Relaxed crystal structures

Ag2HgGeSe2S2 (Pc), relaxed in r2SCAN:
{"group": "Pn", "cell": {"a": 8.279, "b": 7.074, "c": 6.785, "beta": 90.23}, "sites": [["Ag", "2a", 0, 0.8704, 0], ["Ag", "2a", 0.7583, 0.2979, -0.0059], ["Hg", "2a", 0.2712, 0.3127, -0.0039], ["Ge", "2a", 0.5079, 0.8237, -0.0054], ["S", "2a", 0.5113, 0.8143, 0.3234], ["S", "2a", 0.012, 0.8815, 0.3744], ["Se", "2a", 0.2448, 0.334, 0.3859], ["Se", "2a", 0.7673, 0.3226, 0.3806]]}

AgCuHgGeS4 (I-4), relaxed in r2SCAN:
{"group": "I-4", "cell": {"a": 5.711, "c": 10.517}, "sites": [["Ag", "2a", 0, 0, 0], ["Ge", "2b", 0, 0, 0.5], ["Cu", "2c", 0, 0.5, 0.25], ["Hg", "2d", 0, 0.5, 0.75], ["S", "8g", 0.2474, 0.205, 0.623]]}
